Relaxed structures from a DFT study of the gas-phase ligand exchange Ga(CH3)3 + AlH(CH3)2 → GaH(CH3)2 + Al(CH3)3

They can include metastable forms and fragments. Learned potentials proposed many of the starting structures.

The products' complex (1 Al, 5 C, 1 Ga and 16 H atoms, singlet), relaxed in ωB97X-D3(BJ):
23
pbc="F F F"
Ga 0.158 0.712 1.124
C 0.266 2.648 0.801
H 0.288 2.877 -0.275
H 1.176 3.072 1.256
H -0.599 3.168 1.243
C -0.017 -0.228 2.839
H -0.969 0.034 3.329
H 0.798 0.043 3.528
H 0.004 -1.319 2.696
C 0.643 0.348 -2.651
H 1.659 0.192 -3.051
H 0.523 1.431 -2.48
H -0.062 0.062 -3.451
Al 0.345 -0.692 -1.024
C -1.475 -0.118 -0.088
H -2.019 0.786 0.236
H -1.883 -0.978 0.461
H -1.814 -0.21 -1.14
C 0.388 -2.64 -0.904
H -0.426 -3.095 -1.494
H 0.275 -2.99 0.136
H 1.334 -3.055 -1.29
H 1.408 -0.047 0.199

The reactants' complex (1 Al, 5 C, 1 Ga and 16 H atoms, singlet), relaxed in ωB97X-D3(BJ):
23
pbc="F F F"
Ga -0.083 -0.036 1.098
C -0.971 -1.486 2.086
H -0.272 -1.986 2.774
H -1.369 -2.244 1.395
H -1.81 -1.1 2.688
C -1.505 0.784 -0.348
H -2.21 0.442 -1.131
H -2.163 0.846 0.535
H -1.192 1.805 -0.608
C 0.793 1.563 1.827
H 1.197 2.196 1.021
H 0.086 2.17 2.414
H 1.627 1.29 2.493
Al -0.249 -0.571 -1.387
C 1.46 -0.916 -0.177
H 2.204 -0.141 -0.407
H 1.587 -1.729 -0.919
H 1.766 -1.415 0.758
C 0.427 0.458 -2.902
H 0.937 1.381 -2.574
H 1.152 -0.121 -3.499
H -0.384 0.76 -3.586
H -1.029 -1.948 -1.55
